Relaxed structures: Ag(001) on YF3(111) (β-YF3 structure)

The metal film is strained to fit the substrate, and the learned potential PET-MAD placed it. DFT then relaxed the substrate's upper half and the film's two nearest planes, with the rest of the film rigid.

The substrate's slab alone (72 F and 24 Y atoms), relaxed in r2SCAN+rVV10:
96
Lattice="-5.2555 7.7232 0 -10.1588 -7.7232 0 0 0 28.6062" pbc="T T F"
F -11.146 -0.928 5.5
F -3.439 -0.928 5.5
F -9.105 -6.395 5.818
F -6.653 1.328 5.818
F -11.129 -4.061 6.091
F -13.343 -2.385 6.112
F -5.636 -2.385 6.112
F -8.677 3.662 6.091
Y -13.104 -0.273 6.529
Y -5.397 -0.273 6.529
F -11.274 1.261 6.56
F -3.567 1.261 6.56
F -7.544 -4.262 6.693
F -5.092 3.461 6.693
Y -9.705 -0.399 7.004
Y -1.998 -0.399 7.004
Y -10.638 3.373 7.166
Y -2.931 3.373 7.166
F -7.478 -0.768 7.369
F -8.939 1.601 7.388
F -1.232 1.601 7.388
F -5.026 6.955 7.369
Y -9.539 -4.764 7.475
Y -7.087 2.959 7.475
F -9.298 -2.45 7.773
F -6.847 5.274 7.773
F -11.646 -0.984 8.098
F -3.939 -0.984 8.098
F -13.403 1.221 8.188
F -5.696 1.221 8.188
F -11.407 -3.741 8.595
F -8.955 3.982 8.595
F -6.049 -2.798 8.676
F -3.597 4.926 8.676
F -9.341 -0.24 9.17
F -1.634 -0.24 9.17
F -10.995 2.166 9.217
F -3.288 2.166 9.217
F -8.197 -4.175 9.325
F -5.745 3.548 9.325
Y -7.916 -1.936 9.659
Y -5.464 5.787 9.659
F -10.079 -5.865 9.787
F -7.628 1.859 9.787
F -13.772 -0.612 9.885
F -6.065 -0.612 9.885
Y -12.077 -2.146 10.059
Y -4.37 -2.146 10.059
Y -13.149 1.579 10.375
Y -5.442 1.579 10.375
F -9.881 -2.406 10.629
F -11.444 0.038 10.596
F -3.737 0.038 10.596
F -7.43 5.317 10.629
Y -9.588 1.395 10.816
Y -1.881 1.395 10.815
F -11.743 -4.125 11.156
F -9.292 3.598 11.156
F -6.513 -2.778 11.255
F -8.176 -0.336 11.298
F -0.469 -0.336 11.298
F -4.062 4.945 11.255
F -11.471 2.236 11.784
F -3.764 2.236 11.784
F -8.577 -4.555 11.873
F -6.126 3.168 11.873
F -11.803 -1.816 12.283
F -4.096 -1.816 12.283
F -13.577 0.418 12.361
F -5.87 0.418 12.361
F -10.672 -5.844 12.712
F -8.221 1.879 12.712
Y -10.432 -3.54 13.036
Y -7.981 4.183 13.036
F -8.586 -2.186 13.074
F -10.035 0.195 13.117
F -2.328 0.195 13.117
F -6.135 5.537 13.074
Y -6.887 -3.958 13.304
Y -4.436 3.765 13.304
Y -7.808 -0.182 13.453
Y -5.356 7.541 13.453
F -12.433 -4.046 13.788
F -9.981 3.678 13.788
F -13.95 -1.842 13.887
F -6.243 -1.842 13.887
Y -12.12 -0.302 13.922
Y -4.413 -0.302 13.922
F -8.836 -4.238 14.4
F -11.884 1.807 14.356
F -4.177 1.807 14.356
F -6.385 3.485 14.4
F -10.875 -1.908 14.663
F -3.168 -1.908 14.663
F -14.076 0.343 14.961
F -6.369 0.343 14.961

The strained film alone (56 Ag atoms), relaxed in r2SCAN+rVV10:
56
Lattice="-5.2555 7.7232 0 -10.1588 -7.7232 0 0 0 28.6062" pbc="T T F"
Ag -9.468 -5.881 16.991
Ag -10.244 -3.123 16.991
Ag -7.316 -2.572 16.991
Ag -4.389 -2.02 16.991
Ag -13.948 -0.917 16.991
Ag -11.02 -0.365 16.991
Ag -8.092 0.187 16.991
Ag -5.165 0.738 16.991
Ag -2.237 1.29 16.991
Ag -11.796 2.393 16.991
Ag -8.868 2.945 16.991
Ag -5.941 3.497 16.991
Ag -3.013 4.048 16.991
Ag -6.716 6.255 16.991
Ag -11.319 -4.778 18.971
Ag -8.392 -4.226 18.971
Ag -5.464 -3.675 18.971
Ag -12.095 -2.019 18.971
Ag -9.167 -1.468 18.971
Ag -6.24 -0.916 18.971
Ag -3.312 -0.365 18.971
Ag -0.385 0.187 18.971
Ag -12.871 0.739 18.971
Ag -9.944 1.29 18.971
Ag -7.016 1.842 18.971
Ag -4.088 2.394 18.971
Ag -7.792 4.6 18.971
Ag -4.864 5.152 18.971
Ag -9.466 -5.879 20.993
Ag -10.242 -3.121 20.993
Ag -7.315 -2.57 20.993
Ag -4.387 -2.018 20.993
Ag -13.946 -0.915 20.993
Ag -11.018 -0.363 20.993
Ag -8.09 0.189 20.993
Ag -5.163 0.74 20.993
Ag -2.235 1.292 20.993
Ag -11.794 2.395 20.993
Ag -8.866 2.947 20.993
Ag -5.939 3.499 20.993
Ag -3.011 4.05 20.993
Ag -6.715 6.257 20.993
Ag -11.318 -4.776 23.031
Ag -8.39 -4.225 23.031
Ag -5.463 -3.673 23.031
Ag -12.094 -2.018 23.031
Ag -9.166 -1.466 23.031
Ag -6.239 -0.915 23.031
Ag -3.311 -0.363 23.031
Ag -0.383 0.189 23.031
Ag -12.87 0.74 23.031
Ag -9.942 1.292 23.031
Ag -7.015 1.844 23.031
Ag -4.087 2.395 23.031
Ag -7.79 4.602 23.031
Ag -4.863 5.154 23.031
